Relaxed surfaces of TlTmS2 (R-3m)

Miller indices refer to the conventional cell with roughly a = 4.0 Å, c = 22.5 Å. A slab's termination, or an adsorbate's site, needn't be the most stable one. Unless it was free, the lattice is the bulk crystal's, which may come from another functional.

A (0001) slab (8 S, 4 Tl and 4 Tm atoms), relaxed in r2SCAN:
16
Lattice="3.9515 0 0 0 6.8441 0 0 0 30.313" pbc="T T F"
Tl 0 0.105 8.047
S 1.976 5.747 9.905
S 0 2.247 9.971
Tm 1.976 1.156 11.43
Tm 0 4.541 11.37
S 1.976 3.457 12.847
S 0 6.806 12.881
Tl 1.976 5.698 15.09
Tl 0 2.287 15.224
S 1.976 1.178 17.432
S 0 4.528 17.466
Tm 1.976 3.444 18.943
Tm 0 6.829 18.883
S 1.976 5.738 20.342
S 0 2.238 20.408
Tl 1.976 1.036 22.266

A (10-14) slab (10 S, 5 Tl and 5 Tm atoms), relaxed in r2SCAN:
20
Lattice="3.9515 0 0 0 8.7845 0 0 0 27.4252" pbc="T T F"
Tl 1.976 3.368 7.744
S 0 5.951 7.782
S 0 0.78 8.03
Tm 1.976 7.702 8.114
Tm 0 0.941 10.738
S 1.976 7.844 10.669
Tl 0 5.317 10.776
S 1.976 2.766 10.936
S 0 0.802 13.426
Tm 1.976 2.615 13.713
Tl 1.976 7.007 13.713
S 0 4.427 13.999
S 1.976 2.463 16.489
Tl 0 8.697 16.649
Tm 0 4.288 16.687
S 1.976 6.17 16.756
Tm 1.976 6.312 19.312
S 0 4.45 19.395
S 0 8.062 19.643
Tl 1.976 1.861 19.681

A (10-11) slab (20 S, 10 Tl and 10 Tm atoms), relaxed in r2SCAN:
40
Lattice="7.8455 0 0 1.9902 7.6482 0 0 0 32.2162" pbc="T T F"
Tl 2.768 7.458 7.234
S 2.941 1.227 8.414
S 3.949 5.148 8.419
Tm 4.751 2.851 9.49
Tm 5.795 6.656 9.535
S 5.975 0.515 10.179
S 6.929 4.293 10.211
Tl 0.954 1.819 10.838
Tl 1.957 5.589 10.83
S 3.827 3.083 11.873
S 4.832 6.913 11.9
Tm 4.974 0.75 12.738
Tm 5.958 4.572 12.74
S 7.007 2.261 13.635
S 8.002 6.083 13.631
Tl 1.98 3.568 14.424
Tl 2.98 7.391 14.421
S 3.867 1.036 15.181
S 4.858 4.86 15.189
Tm 5.913 2.544 16.108
Tm 6.908 6.369 16.108
S 6.968 0.229 17.028
S 7.959 4.052 17.035
Tl 2.001 1.521 17.792
Tl 2.99 5.346 17.795
S 4.819 2.828 18.581
S 5.814 6.654 18.585
Tm 5.868 0.517 19.476
Tm 6.852 4.339 19.478
S 7.999 2.006 20.343
S 8.984 5.824 20.316
Tl 3.026 3.27 21.378
Tl 4.014 7.148 21.386
S 4.897 0.796 22.006
S 5.851 4.574 22.037
Tm 7.075 2.238 22.726
Tm 8.021 6.082 22.681
S 1.039 3.862 23.802
S 2.022 7.589 23.797
Tl 3.202 5.279 24.983
